Relaxed surfaces of CaSb2H2F14 (P21/c)

Miller indices refer to the conventional cell with roughly a = 9.4 Å, b = 10.9 Å, c = 12.3 Å, beta = 120.3°. A slab's termination, or an adsorbate's site, needn't be the most stable one. Unless it was free, the lattice is the bulk crystal's, which may come from another functional.

A (12-2) slab (12 Ca, 168 F, 24 H and 24 Sb atoms), relaxed in r2SCAN with the first 96 atoms held:
228
Lattice="16.4011 0 0 2.4558 16.23 0 0 0 27.9581" pbc="T T F"
F 10.399 1.147 11.675
F 16.109 6.655 11.741
F 13.905 8.793 11.736
H 11.036 10.076 11.669
F 4.779 1.561 11.793
H 9.881 1.95 11.751
F 8.769 7.132 11.834
F 18.077 14.854 11.83
F 9.271 15.265 11.799
F 2.237 2.295 11.948
F 8.913 3.078 11.975
F 6.371 3.812 12.13
F 4.334 6.337 12.124
F 11.93 6.749 12.092
F 4.837 14.471 12.089
H 1.269 3.422 12.172
F 0.751 4.226 12.248
F 16.102 12.81 12.187
F 13.897 14.948 12.182
H 6.124 9.342 12.325
F 8.257 11.208 12.333
H 2.57 11.526 12.253
H 14.371 9.335 12.377
F 13.698 1.452 12.593
F 6.629 8.653 12.765
F 10.854 11.085 12.769
F 2.543 12.256 12.875
F 16.379 1.478 13.002
F 7.301 1.384 13.195
F 17.744 9.573 13.155
Sb 7.643 3.258 13.374
F 15.146 10.154 13.368
F 13.029 12.811 13.513
F 11.518 15.017 13.528
F 8.18 5.078 13.615
F 2.026 6.5 13.588
F 9.422 13.191 13.631
F 7.012 14.749 13.646
F 13.96 6.122 13.71
F 11.734 4.658 13.753
Ca 17.432 13.689 13.843
F 2.486 0.202 13.903
Ca 16.216 5.572 13.856
F 3.963 8.328 13.866
Sb 9.353 11.3 13.911
Sb 14.85 1.64 14.047
F 14.964 3.548 13.973
Sb 3.901 6.47 13.979
Sb 12.101 6.47 13.979
F 9.239 9.392 13.986
Sb 5.129 14.585 13.979
Sb 13.329 14.585 13.979
F 3.838 4.612 14.093
Ca 7.987 7.367 14.102
F 5.315 12.737 14.056
Ca 9.227 15.481 14.115
F 10.243 6.818 14.248
F 12.469 8.281 14.205
F 16.023 7.862 14.343
F 3.245 14.42 14.312
F 17.237 15.979 14.328
F 11.174 0.129 14.445
F 5.775 6.44 14.37
F 15.14 14.153 14.43
F 9.057 2.786 14.591
Sb 16.56 9.682 14.584
F 6.458 3.367 14.803
F 16.902 11.555 14.763
F 7.824 11.461 14.956
F 5.259 0.684 15.083
F 13.349 1.854 15.189
F 1.173 4.286 15.193
F 10.505 11.487 15.365
F 15.946 1.732 15.625
H 1.678 3.597 15.633
H 9.831 3.604 15.581
H 5.232 1.413 15.705
F 7.05 8.714 15.71
F 8.101 0.13 15.771
F 3.467 6.602 15.834
F 1.431 9.127 15.828
H 6.533 9.517 15.786
F 12.761 14.221 15.776
F 12.273 6.19 15.866
F 5.421 14.698 15.869
F 15.29 9.861 15.984
F 5.565 10.645 16.01
F 15.434 5.808 16.124
F 8.582 14.316 16.128
F 10.298 4.146 16.222
F 8.093 6.285 16.217
H 14.322 10.989 16.208
F 3.023 11.379 16.165
F 17.387 13.904 16.159
H 13.167 2.863 16.289
F 13.804 11.792 16.283
F 14.739 11.674 7.845
F 12.088 12.12 8.032
F 8.009 6.998 8.118
F 6.274 13.02 8.125
F 10.009 15.104 8.086
F 17.686 15.313 8.087
H 6.199 12.075 8.22
F 17.185 7.827 8.312
H 10.735 1.984 8.368
F 11.311 3.388 8.407
F 13.957 3.592 8.373
F 2.71 5.36 8.413
F 3.126 10.511 8.424
F 10.46 1.063 8.461
F 5.483 4.645 8.595
H 5.343 3.709 8.726
H 1.797 5.243 8.68
F 5.794 10.605 8.707
F 4.845 2.276 9.176
F 13.192 9.9 9.165
Sb 13.494 11.824 9.218
F 2.22 2.719 9.333
F 16.787 5.467 9.406
F 12.533 5.616 9.427
F 13.837 13.729 9.365
F 14.796 7.299 9.54
F 10.28 7.331 9.575
F 7.777 15.159 9.611
Sb 12.686 3.704 9.727
F 4.375 8.53 9.733
F 3.424 14.87 9.684
F 17.716 13.243 9.803
F 7.231 0.818 9.927
F 12.681 1.784 9.945
Ca 4.307 6.173 9.889
Sb 8.408 7.05 9.942
Sb 4.288 10.44 9.863
Sb 17.916 15.099 9.924
Sb 9.695 15.18 9.92
F 8.688 5.211 10.027
Sb 16.654 7.274 10.012
F 8.078 8.889 10.012
Ca 5.649 14.321 9.955
Ca 12.535 7.864 10.141
F 4.347 12.339 10.05
F 9.673 13.322 10.095
Ca 13.815 15.976 10.139
F 3.089 0.381 10.151
F 15.741 0.69 10.193
F 16.017 15.317 10.195
F 6.52 6.74 10.335
F 11.582 15.217 10.301
F 2.103 7.056 10.537
F 14.93 11.52 10.47
Sb 3.53 2.2 10.556
F 16.6 9.019 10.649
F 12.358 11.928 10.699
F 3.897 4.065 10.857
F 11.332 3.833 11.008
F 14.001 4.015 11.027
F 11.05 9.338 11.059
F 2.871 10.389 11.113
F 6.956 12.867 11.108
F 5.477 10.333 11.351
H 15.654 12.305 11.496
H 7.513 12.23 11.573
H 0.289 0.71 16.385
H 8.549 0.634 16.462
F 2.325 2.607 16.607
F 0.845 0.073 16.85
F 4.93 2.55 16.845
F 13.153 3.602 16.899
F 10.201 8.924 16.931
F 12.871 9.106 16.951
F 3.905 8.874 17.101
F 11.845 1.012 17.259
F 7.602 3.921 17.309
F 5.699 5.883 17.421
Sb 4.272 10.74 17.402
F 9.273 1.42 17.488
F 1.281 6.199 17.623
F 15.077 13.953 17.657
Ca 11.668 5.076 17.817
F 8.462 12.25 17.765
F 4.713 12.558 17.807
Ca 12.844 13.193 17.819
F 10.642 13.852 17.763
F 3.455 0.6 17.908
F 16.125 4.05 17.946
Sb 7.548 5.665 17.946
F 15.515 7.728 17.931
F 16.985 15.848 17.863
Sb 15.795 5.889 18.016
F 11.522 11.155 18.013
F 16.972 12.122 18.032
Sb 16.964 13.99 18.039
Sb 8.742 14.07 18.034
Ca 4.608 14.848 18.003
Sb 3.513 2.499 18.096
Ca 3.494 6.766 18.069
F 3.427 4.41 18.225
Sb 11.517 9.235 18.231
F 8.943 15.927 18.155
F 2.48 14.01 18.347
F 6.833 14.299 18.274
F 9.407 5.641 18.418
F 13.923 5.609 18.383
F 11.67 7.323 18.531
F 7.416 7.473 18.553
F 5.582 10.221 18.626
F 12.822 15.441 18.593
Sb 10.709 1.115 18.74
F 11.011 3.04 18.794
F 2.956 10.663 18.782
H 2.459 9.231 19.232
F 2.008 2.335 19.251
H 6.004 7.696 19.278
F 2.318 8.294 19.363
F 4.676 2.428 19.534
F 5.092 7.579 19.545
F 13.743 11.877 19.497
F 7.018 5.112 19.646
F 10.246 9.347 19.585
F 12.892 9.551 19.551
H 13.468 10.956 19.59
H 1.603 0.865 19.738
F 16.193 5.942 19.84
F 3.984 16.15 19.833
F 12.114 0.82 19.926
F 8.972 13.856 19.872
F 16.649 14.065 19.872
F 9.464 1.265 20.113

A (011) slab (8 Ca, 112 F, 16 H and 16 Sb atoms), relaxed in r2SCAN with the first 85 atoms held:
152
Lattice="9.2059 0 0 -3.2409 15.2779 0 0 0 31.9679" pbc="T T F"
F -0.816 4.523 11.805
F -0.137 13.893 11.822
F 5.953 3.177 11.91
F 2.287 11.192 11.947
F 0.535 7.389 12.213
F -2.778 14.02 12.308
F 7.303 0.187 12.434
F 3.119 5.566 12.523
F 5.76 6.054 12.64
F 3.893 8.142 12.871
F 4.769 0.778 13.035
Sb -1.284 13.069 13.031
F -1.455 8.744 13.356
F 4.44 11.471 13.537
F 0.911 1.274 13.628
Ca 6.918 4.258 13.695
F 0.123 11.944 13.675
F 2.447 13.617 13.65
F 2.507 3.38 13.836
H 5.322 11.682 13.849
F 1.08 9.356 13.936
Sb 6.223 0.143 14.009
Sb 0 7.782 14.009
F -1.08 6.208 14.083
H 3.884 3.882 14.17
F -2.507 12.184 14.182
F -0.123 3.62 14.343
Ca 2.288 11.305 14.323
F 6.759 1.946 14.368
F -0.911 14.289 14.39
F 4.766 4.093 14.481
F 1.455 6.82 14.662
Sb 1.284 2.495 14.987
F 4.437 14.786 14.984
F 5.312 7.422 15.148
F 3.445 9.509 15.378
F 6.087 9.997 15.496
F 5.144 0.099 15.584
F 2.778 1.544 15.711
F -0.535 8.175 15.806
F 6.919 4.372 16.071
F 3.253 12.387 16.108
F 0.137 1.671 16.197
F 0.816 11.041 16.214
F 1.653 3.868 16.282
Sb 4.939 8.804 16.342
H 0.827 5.022 16.771
H 3.81 12.711 16.82
F -1.553 12.079 16.891
F 0.27 5.74 17.082
F 5.407 2.408 17.227
F 3.717 7.67 17.249
F 4.671 4.963 17.404
Ca 3.936 0.523 17.526
F 6.346 8.181 17.48
F 0.696 13.423 17.457
H 2.339 8.012 17.745
F 4.571 10.125 17.691
F -1.458 15.018 17.706
Sb 6.223 4.034 17.828
Sb 0 11.673 17.828
H 0.901 0.056 17.912
F 1.458 8.327 17.95
F 4.635 13.221 17.965
Ca -0.695 7.545 18.13
F -0.696 9.923 18.199
F 2.86 15.165 18.177
F 7.776 3.105 18.252
F 8.73 0.398 18.407
F 7.039 5.66 18.429
F 2.97 2.328 18.574
H 5.396 10.635 18.836
F 1.553 11.267 18.765
H 2.414 3.046 18.885
Sb 4.266 14.542 19.314
F 1.588 4.2 19.374
F -0.816 12.305 19.442
F 3.104 6.397 19.46
F 5.953 10.959 19.548
F 5.528 3.696 19.585
F 0.463 6.524 19.945
F 0.535 15.171 19.85
F 7.303 7.969 20.072
F 3.119 13.348 20.16
F 5.76 13.836 20.278
F 6.264 2.068 7.419
F 1.847 14.884 7.477
F 3.535 1.875 7.611
F 3.129 12.03 8.358
Sb 5.024 1.175 8.486
F 0.654 3.35 8.517
F 7.489 4.284 9.376
F 6.522 0.481 9.526
F -1.538 7.748 9.65
F 2.098 9.872 9.623
F 5.888 12.968 9.65
F 3.843 0.288 9.729
F 5.01 2.637 9.733
F 1.381 0.173 9.816
H 2.349 0.217 9.786
F 0.499 5.754 9.794
H 5.47 12.148 9.899
F 0.936 12.273 9.919
Sb -0.059 3.913 10.14
H 6.808 7.799 10.091
Ca 0.706 8.009 10.077
Sb 2.674 11.649 10.122
F 4.64 5.535 10.293
F 4.453 10.983 10.369
F 2.843 7.441 10.545
Ca 5.209 15.055 10.521
F 8.58 2.113 10.585
F 3.371 13.321 10.737
F 5.506 7.967 10.791
H 5.585 3.001 11.032
F 1.539 3.612 11.047
F -0.247 9.847 11.009
H -0.812 10.571 11.312
Sb 4.276 6.753 11.657
F -1.668 11.675 11.752
F 7.183 0.632 20.542
F 4.75 8.592 20.483
Sb 1.943 5.575 20.667
F 1.973 1.435 21.003
F 5.637 6.131 21.122
F 0.866 9.36 21.306
Ca -2.242 12.05 21.282
F 7.723 3.612 21.386
F 3.332 4.432 21.368
H -0.604 3.981 21.535
F 4.553 1.84 21.628
Sb 6.119 7.963 21.575
Sb 3.317 0.317 21.679
F -1.158 14.121 21.708
Ca 5.51 3.909 21.804
F 0.705 4.631 21.792
F 2.473 11.393 21.923
F 2.263 6.779 22.032
F 6.75 9.717 21.957
H 3.908 11.705 22.113
F -0.246 11.54 22.198
F 4.856 11.907 22.221
F 1.476 14.512 22.236
F 7.513 7.11 22.582
Sb 1.155 10.35 22.887
F 5.066 7.872 23.1
H 6.964 5.864 23.337
F 2.875 0.799 23.427
F 2.536 9.241 23.483
F 6.518 5.04 23.561
F -0.181 9.381 23.778
F 1.338 11.549 24.31

A (10-1) slab (8 Ca, 112 F, 16 H and 16 Sb atoms), relaxed in r2SCAN:
152
Lattice="10.9037 0 0 0 11.1815 0 0 0 31.3667" pbc="T T F"
F 2.32 3.358 7.297
F 8.857 1.704 7.446
F 8.337 10.224 7.475
F 6.443 7.78 7.762
H 8.773 3.202 7.892
F 2.165 0.766 7.955
F 0.596 5.584 7.975
F 4.728 10.543 7.993
F 5.063 5.491 8.078
F 9.361 7.216 8.13
F 0.979 8.235 8.116
H 5.503 11.074 8.239
F 8.615 4.04 8.321
Ca 2.638 9.74 8.254
F 3.837 7.837 8.489
F 6.648 0.732 8.604
F 4.248 2.272 8.715
Sb 8.54 0.359 8.77
Sb 2.341 2.459 8.92
F 10.367 0.008 8.957
F 0.492 2.644 9.14
Sb 10.887 6.897 9.145
Sb 5.473 6.975 9.13
H 5.398 2.978 9.386
F 6.108 3.419 9.859
F 7.005 6.093 9.883
F 8.585 1.798 10.039
F 2.653 4.034 9.967
F 9.997 5.573 10.227
F 1.588 6.607 10.176
F 5.68 8.463 10.245
F 8.113 10.381 10.211
F 1.893 9.866 10.296
F 10.445 8.222 10.377
F 2.496 1.413 10.465
F 4.435 6.168 10.533
Ca 8.168 4.128 10.612
H 2.331 10.225 11.091
H 8.118 10.666 11.759
Ca 2.735 5.446 11.889
F 8.101 8.251 11.872
F 5.112 1.293 12.016
F 9.847 3.318 12.03
F 3.125 10.472 12.229
F 4.437 3.847 12.346
F 0.348 1.075 12.447
F 7.029 3.077 12.438
F 8.154 5.605 12.469
F 3.285 7.797 12.466
F 1.547 3.473 12.612
F 8.121 11.043 12.635
F 0.766 6.224 12.793
F 5.982 7.061 13.067
H 10.9 6.634 13.189
F 1.175 9.088 13.324
Sb 0.039 2.624 13.434
Sb 5.429 2.55 13.351
Sb 7.807 7.237 13.402
Sb 3.057 9.237 13.692
F 9.685 7.297 13.804
F 4.873 9.551 13.971
H 0.069 9.812 14.016
F 9.416 1.804 14.243
F 3.176 5.392 14.165
F 6.418 1.235 14.337
F 3.854 2.014 14.294
F 10.643 4.162 14.442
F 7.641 8.843 14.438
F 10.306 10.296 14.508
F 5.794 3.816 14.667
F 1.127 1.931 14.845
F 2.595 10.731 14.786
H 2.776 5.712 14.973
F 7.572 6.29 15.028
Ca 8.199 11.042 14.972
F 2.902 8.076 15.13
F 8.354 4.185 16.237
F 2.12 5.971 16.339
Ca 2.747 1.219 16.395
H 8.228 6.55 16.394
F 6.579 10.33 16.522
F 8.047 1.53 16.581
F 0.342 8.446 16.7
F 4.854 1.965 16.858
F 2.19 3.418 16.929
F 5.191 8.1 16.925
F 0.967 11.027 17.03
F 9.306 10.247 17.073
F 3.964 10.457 17.124
F 8.628 6.869 17.201
H 5.521 2.45 17.351
F 10.325 2.711 17.396
F 4.233 4.964 17.563
Sb 8.509 3.024 17.675
Sb 5.491 9.637 17.933
F 6.627 3.173 18.043
Sb 2.355 5.024 17.965
Sb 10.881 9.711 18.016
H 5.448 5.627 18.177
F 0.53 5.201 18.3
F 6.218 6.037 18.574
F 2.669 1.218 18.732
F 6.998 8.789 18.755
F 5.8 0.005 18.919
F 8.737 4.465 18.901
F 2.702 6.657 18.898
F 1.577 9.185 18.929
F 9.889 8.414 19.02
F 8.577 1.789 19.138
F 4.395 8.943 19.337
F 10.564 10.968 19.351
F 2.649 4.01 19.495
Ca 8.187 6.816 19.478
H 2.666 1.596 19.608
H 7.783 2.036 20.276
F 9.886 6.094 20.834
Ca 2.716 8.134 20.755
F 7.948 10.849 20.902
F 4.993 4.039 20.989
F 7.345 2.396 21.071
F 0.228 3.799 21.122
F 4.545 6.689 21.14
F 2.662 1.881 21.156
F 7.04 5.655 21.191
F 3.133 10.463 21.327
F 8.104 8.227 21.4
F 1.554 6.168 21.484
F 0.656 8.843 21.508
H 10.85 9.283 21.981
Sb 0.022 5.286 22.237
Sb 5.435 5.365 22.222
F 5.944 9.618 22.227
F 4.915 1.071 22.41
Sb 7.792 9.802 22.447
Sb 3.088 0.721 22.596
F 9.7 9.989 22.651
F 1.197 0.348 22.763
F 9.289 4.424 22.877
F 3.163 8.221 23.046
H 0.051 1.187 23.127
Ca 8.09 2.522 23.113
F 3.909 5.046 23.236
F 6.431 4.026 23.25
F 10.515 6.771 23.289
F 7.617 0.314 23.412
F 10.18 1.718 23.374
F 6.048 6.677 23.392
H 3.321 9.059 23.475
F 0.991 4.482 23.605
F 2.885 2.038 23.891
F 3.405 10.557 23.921
F 7.772 8.903 24.07

A (101) slab (8 Ca, 112 F, 16 H and 16 Sb atoms), relaxed in r2SCAN with the first 74 atoms held:
152
Lattice="10.9037 0 0 0 18.5655 0 0 0 28.5801" pbc="T T F"
F 2.189 9.384 11.753
H 5.417 7.467 11.949
Sb 7.815 12.531 11.994
F 10.537 15.845 11.984
F 6.441 2.092 12.146
F 3.26 13.615 12.106
F 5.681 16.033 12.08
H 8.233 9.51 12.222
F 9.703 12.208 12.175
Ca 2.735 0.357 12.449
F 9.365 2.503 12.449
F 6.147 7.174 12.5
F 8.074 14.298 12.509
F 1.072 1.973 12.642
F 8.602 8.832 12.79
F 8.188 18.482 12.816
F 3.87 2.445 12.854
Sb 0 3.52 12.963
Sb 5.452 3.52 12.963
F 7.033 4.596 13.073
F 2.716 7.124 13.11
F 2.302 16.774 13.136
F 9.832 5.068 13.285
F 2.83 11.308 13.417
F 4.757 18.432 13.427
F 1.539 4.538 13.478
Ca 8.169 6.683 13.478
H 2.671 16.096 13.705
F 4.463 4.948 13.78
F 5.223 9.573 13.847
F 7.644 11.991 13.821
F 1.201 13.398 13.751
F 0.366 9.761 13.943
Sb 3.089 13.075 13.933
H 5.487 18.139 13.977
F 4.911 12.837 14.242
F 8.714 16.222 14.174
F 10.363 18.291 14.338
F 3.262 14.905 14.406
F 5.818 2.801 14.637
H 0.035 12.989 14.603
Sb 8.54 18.052 14.647
F 10.674 2.989 14.734
F 2.192 0.571 14.759
F 9.915 7.614 14.8
F 6.653 17.729 14.829
H 8.123 15.031 14.875
Ca 2.717 5.879 15.102
F 6.99 8.024 15.102
F 8.281 1.254 15.163
F 10.209 12.696 15.153
F 4.38 7.494 15.296
F 7.754 14.353 15.444
F 8.168 5.438 15.47
F 1.582 7.966 15.507
Sb 0 9.042 15.617
Sb 5.452 9.042 15.617
F 9.322 10.117 15.726
F 3.15 3.73 15.79
F 2.736 12.645 15.764
F 6.524 10.59 15.938
F 0.695 5.388 16.08
F 3.913 10.059 16.131
Ca 8.187 12.205 16.132
F 2.622 16.829 16.071
F 4.251 0.354 16.405
H 2.781 3.052 16.359
F 0.989 10.47 16.434
F 0.229 15.095 16.5
F 8.712 17.513 16.474
Sb 2.363 0.031 16.586
H 10.869 5.095 16.631
F 5.085 15.283 16.596
F 7.641 3.178 16.827
F 8.047 6.667 7.521
F 5.018 17.121 8.571
F 0.499 17.418 8.713
F 8.526 4.582 9.21
F 10.18 6.615 9.163
H 7.676 3.475 9.269
F 7.246 2.601 9.424
Sb 8.325 6.539 9.363
F 9.919 15.305 9.423
F 2.062 8.037 9.496
F 6.504 6.221 9.676
F 8.16 8.375 9.707
F 6.933 15.627 9.744
F 10.033 2.058 9.788
Ca 2.581 13.478 10.049
F 4.288 15.009 9.978
H 10.424 2.878 10.06
F 8.162 12.894 10.196
F 1.589 15.508 10.196
Sb 5.426 16.56 10.299
Sb 10.893 16.614 10.315
F 2.869 11.262 10.371
F 9.387 17.809 10.435
F 0.522 12.884 10.635
F 6.463 18.171 10.56
Ca 8.144 1.149 10.892
F 2.56 5.705 10.852
H 2.605 10.491 10.93
F 3.894 17.591 10.886
F 0.194 3.958 11.137
F 4.216 7.84 11.105
H 10.7 12.619 11.237
F 1.007 18.009 11.195
F 5.086 4.175 11.269
F 8.599 6.249 11.264
Sb 2.327 7.511 11.263
F 7.616 10.678 11.561
F 0.519 7.301 11.705
F 5.968 12.756 11.765
F 0.516 18.372 16.815
F 5.971 5.261 16.875
F 2.164 1.884 17.02
Sb 7.778 5.051 17.317
F 3.147 6.313 17.316
F 10.538 8.387 17.311
H 5.248 18.509 17.343
F 5.645 8.604 17.444
F 6.459 13.118 17.386
F 9.668 4.722 17.475
H 8.057 2.071 17.65
F 8.012 6.857 17.728
Ca 2.692 11.413 17.688
F 9.346 13.537 17.694
F 5.974 18.244 17.945
F 1.011 12.956 18.02
F 3.935 13.318 18.145
F 8.321 1.3 18.209
Sb 5.441 14.513 18.265
Sb 10.878 14.567 18.281
F 7.041 15.619 18.384
F 2.711 18.234 18.384
H 4.972 9.684 18.52
Ca 8.033 17.649 18.531
F 9.74 16.118 18.602
F 4.581 10.504 18.792
F 1.481 15.501 18.836
F 2.708 4.187 18.873
F 1.052 6.341 18.904
F 7.514 4.525 19.084
Sb 2.873 6.023 19.217
F 1.794 9.961 19.156
F 4.467 15.823 19.157
H 2.224 9.087 19.311
F 4.729 5.947 19.418
F 3.074 7.98 19.371
F 5.951 13.709 19.867
F 10.47 14.006 20.009
F 2.595 5.895 21.059

A (101) slab (8 Ca, 112 F, 16 H and 16 Sb atoms), relaxed in r2SCAN with the first 92 atoms held:
152
Lattice="10.9037 0 0 0 18.5655 0 0 0 30.001" pbc="T T F"
F 4.251 7.877 11.809
F 0.989 17.992 11.838
F 0.229 4.052 11.904
F 5.085 4.24 12
Sb 2.363 7.554 11.99
H 10.869 12.617 12.035
F 7.641 10.701 12.231
F 0.541 7.315 12.3
F 5.992 12.769 12.395
F 2.189 9.384 12.464
H 5.417 7.467 12.66
Sb 7.815 12.531 12.704
F 10.537 15.845 12.695
F 3.26 13.615 12.816
F 5.681 16.033 12.791
F 6.441 2.092 12.857
H 8.233 9.51 12.932
F 9.703 12.208 12.886
Ca 2.735 0.357 13.159
F 9.365 2.503 13.16
F 6.147 7.174 13.211
F 8.074 14.298 13.22
F 1.072 1.973 13.353
F 8.602 8.832 13.501
F 8.188 18.482 13.527
F 3.87 2.445 13.564
Sb 0 3.52 13.674
Sb 5.452 3.52 13.674
F 7.033 4.596 13.783
F 2.716 7.124 13.821
F 2.302 16.774 13.847
F 9.832 5.068 13.995
F 2.83 11.308 14.128
F 4.757 18.432 14.137
F 1.539 4.538 14.188
Ca 8.169 6.683 14.189
H 2.671 16.096 14.416
F 4.463 4.948 14.491
F 7.644 11.991 14.531
F 1.201 13.398 14.462
F 5.223 9.573 14.557
Sb 3.089 13.075 14.644
F 0.366 9.761 14.653
H 5.487 18.139 14.688
F 8.714 16.222 14.884
F 4.911 12.837 14.953
F 10.363 18.291 15.048
F 3.262 14.905 15.117
F 5.818 2.801 15.348
H 0.035 12.989 15.313
F 10.674 2.989 15.444
Sb 8.54 18.052 15.357
F 2.192 0.571 15.47
F 9.915 7.614 15.51
F 6.653 17.729 15.539
H 8.123 15.031 15.585
Ca 2.717 5.879 15.812
F 6.99 8.024 15.813
F 8.281 1.254 15.873
F 10.209 12.696 15.864
F 4.38 7.494 16.006
F 8.168 5.438 16.18
F 1.582 7.966 16.218
F 7.754 14.353 16.154
Sb 0 9.042 16.327
Sb 5.452 9.042 16.327
F 9.322 10.117 16.437
F 3.15 3.73 16.5
F 2.736 12.645 16.474
F 6.524 10.59 16.648
F 0.695 5.388 16.79
F 3.913 10.059 16.841
Ca 8.187 12.205 16.842
F 2.622 16.829 16.781
F 4.251 0.354 17.115
H 2.781 3.052 17.069
F 0.989 10.47 17.144
F 0.229 15.095 17.21
F 8.712 17.513 17.185
Sb 2.363 0.031 17.297
H 10.869 5.095 17.341
F 5.085 15.283 17.306
F 7.641 3.178 17.537
F 0.541 18.358 17.606
F 5.992 5.247 17.701
F 2.189 1.861 17.77
Sb 7.815 5.008 18.011
F 10.537 8.322 18.001
H 5.417 18.51 17.966
F 5.681 8.51 18.097
F 9.703 4.685 18.192
F 6.441 13.135 18.163
F 3.302 2.116 7.486
F 1.143 1.984 9.147
F 2.874 18.559 9.074
F 5.22 17.049 9.233
Sb 3.101 1.83 9.319
F 0.316 17.386 9.366
F 4.944 1.643 9.685
F 3.126 3.658 9.68
H 0.024 1.818 9.855
F 2.121 8.069 10.209
F 9.937 15.203 10.181
F 10.029 1.794 10.316
H 8.937 3.344 10.298
F 4.393 14.972 10.638
F 7.042 15.615 10.553
F 8.073 3.326 10.663
Ca 2.67 13.563 10.73
F 8.185 12.875 10.904
F 1.59 15.521 10.853
F 3.005 11.29 11.029
Sb 5.498 16.552 11
Sb 10.863 16.591 11.01
F 2.76 1.533 11.21
F 9.318 17.732 11.184
F 6.506 18.179 11.296
F 0.701 12.801 11.437
Ca 8.17 1.12 11.607
F 2.63 5.759 11.581
H 2.695 10.571 11.596
F 3.932 17.503 11.556
H 8.146 1.991 18.405
F 8.081 6.803 18.42
Ca 2.718 11.442 18.394
F 9.384 13.625 18.445
F 6.153 18.326 18.564
F 1.054 12.949 18.705
F 8.212 11.029 18.791
F 3.866 13.395 18.817
F 8.457 1.272 18.972
Sb 5.411 14.536 18.991
Sb 0.046 14.575 19.001
F 7.041 15.607 19.148
F 2.733 18.252 19.097
F 2.621 9.236 19.338
Ca 8.121 17.564 19.271
F 1.59 15.513 19.448
F 9.845 16.156 19.363
H 3.485 9.218 19.703
F 4.577 10.768 19.685
F 7.573 4.493 19.792
F 4.485 15.925 19.82
H 5.476 10.744 20.146
F 8.578 8.904 20.321
F 10.396 10.919 20.316
F 5.768 13.741 20.635
Sb 8.553 10.732 20.682
F 10.672 14.078 20.768
F 6.595 10.578 20.854
F 8.326 12.569 20.927
F 8.754 10.446 22.515

A (100) slab (8 Ca, 112 F, 16 H and 16 Sb atoms), relaxed in r2SCAN with the first 96 atoms held:
152
Lattice="10.9037 0 0 0 12.2517 0 0 0 33.351" pbc="T T F"
F 9.322 2.661 12.288
F 6.524 3.178 12.274
F 7.033 8.787 12.288
F 9.832 9.304 12.274
F 9.915 0.003 12.537
F 6.441 6.129 12.537
F 6.99 0.504 12.632
F 9.365 6.63 12.632
Sb 0 1.644 12.655
Sb 5.452 1.644 12.655
F 3.913 2.784 12.678
Sb 0 7.77 12.655
Sb 5.452 7.77 12.655
F 1.539 8.91 12.678
F 0.989 3.285 12.773
F 4.463 9.41 12.773
F 4.38 0.11 13.036
F 1.582 0.627 13.022
F 1.072 6.235 13.036
F 3.87 6.753 13.022
Ca 2.735 4.696 13.561
Ca 2.717 10.822 13.561
F 8.188 4.458 14.083
F 8.168 10.584 14.083
F 10.537 1.72 14.475
F 5.681 1.931 14.481
F 5.818 7.846 14.475
F 10.674 8.057 14.481
F 4.757 4.677 14.655
F 0.695 10.803 14.655
F 2.302 3.057 15.111
F 3.15 9.183 15.111
H 5.487 4.651 15.278
H 10.869 10.777 15.278
F 10.363 4.944 15.537
F 5.992 11.07 15.537
F 8.074 0.554 15.619
F 2.192 5.889 15.551
F 8.281 6.68 15.619
F 3.26 12.015 15.551
H 2.671 2.692 15.918
Sb 8.54 4.863 15.919
H 2.781 8.818 15.918
Sb 7.815 10.989 15.919
F 6.653 4.651 16.223
F 9.703 10.777 16.223
F 8.714 3.009 16.285
F 7.641 9.135 16.285
F 1.201 0.28 17.128
F 3.262 1.923 17.066
F 4.251 6.406 17.128
F 2.189 8.048 17.066
Sb 3.089 0.068 17.432
H 8.123 2.239 17.433
Sb 2.363 6.194 17.432
H 8.233 8.365 17.433
F 2.622 4.377 17.732
F 2.83 10.503 17.732
F 8.712 5.168 17.8
F 0.541 6.113 17.814
F 7.644 11.294 17.8
F 4.911 12.239 17.814
H 0.035 0.28 18.073
H 5.417 6.406 18.073
F 7.754 1.874 18.24
F 8.602 8 18.24
F 10.209 0.254 18.696
F 6.147 6.38 18.696
F 0.229 3 18.87
F 5.085 3.211 18.876
F 5.223 9.126 18.87
F 0.366 9.337 18.876
F 2.736 0.473 19.268
F 2.716 6.599 19.268
Ca 8.187 0.236 19.79
Ca 8.169 6.361 19.79
F 7.033 4.305 20.329
F 9.832 4.822 20.315
F 9.322 10.43 20.329
F 6.524 10.948 20.315
F 6.441 1.647 20.578
F 9.915 7.773 20.578
F 9.365 2.147 20.673
Sb 0 3.288 20.696
Sb 5.452 3.288 20.696
F 1.539 4.428 20.719
F 6.99 8.273 20.673
Sb 0 9.413 20.696
Sb 5.452 9.413 20.696
F 3.913 10.554 20.719
F 4.463 4.928 20.814
F 0.989 11.054 20.814
F 1.072 1.753 21.077
F 3.87 2.271 21.063
F 4.38 7.879 21.077
F 1.582 8.396 21.063
F 3.397 3.695 7.764
F 2.055 9.82 7.764
F 3.245 6.096 8.978
F 2.207 12.222 8.978
F 1.199 4.412 9.258
F 4.253 10.537 9.258
Sb 3.144 4.314 9.501
Sb 2.308 10.439 9.501
H 7.06 0.595 10.05
F 4.978 4.264 9.985
H 9.296 6.721 10.05
F 0.474 10.39 9.985
F 7.964 0.349 10.123
H 0.119 4.496 10.089
F 8.391 6.475 10.123
H 5.333 10.621 10.089
F 2.884 2.582 10.159
F 2.567 8.708 10.159
F 10.195 4.608 10.639
F 6.16 10.734 10.639
F 5.391 1.302 10.81
F 0.294 1.546 10.829
F 0.061 7.428 10.81
F 5.158 7.672 10.829
F 2.772 4.94 11.31
F 2.68 11.065 11.31
Ca 8.227 4.745 11.81
Ca 8.129 10.871 11.81
Ca 2.775 0.186 21.541
Ca 2.677 6.312 21.541
F 8.132 6.118 22.041
F 8.224 12.243 22.041
F 5.746 3.385 22.522
F 10.843 3.629 22.541
F 10.61 9.511 22.522
F 5.513 9.755 22.541
F 4.743 0.323 22.712
F 0.709 6.449 22.712
F 8.336 2.349 23.192
F 2.513 4.582 23.228
F 8.019 8.475 23.192
F 2.939 10.708 23.228
H 5.571 0.436 23.262
H 1.608 4.337 23.301
H 10.785 6.562 23.262
H 3.844 10.462 23.301
F 10.43 0.667 23.366
F 5.926 6.793 23.366
Sb 8.596 0.618 23.85
Sb 7.759 6.744 23.85
F 6.651 0.52 24.093
F 9.705 6.646 24.093
F 7.659 4.962 24.373
F 8.697 11.087 24.373
F 8.849 1.237 25.587
F 7.507 7.363 25.587
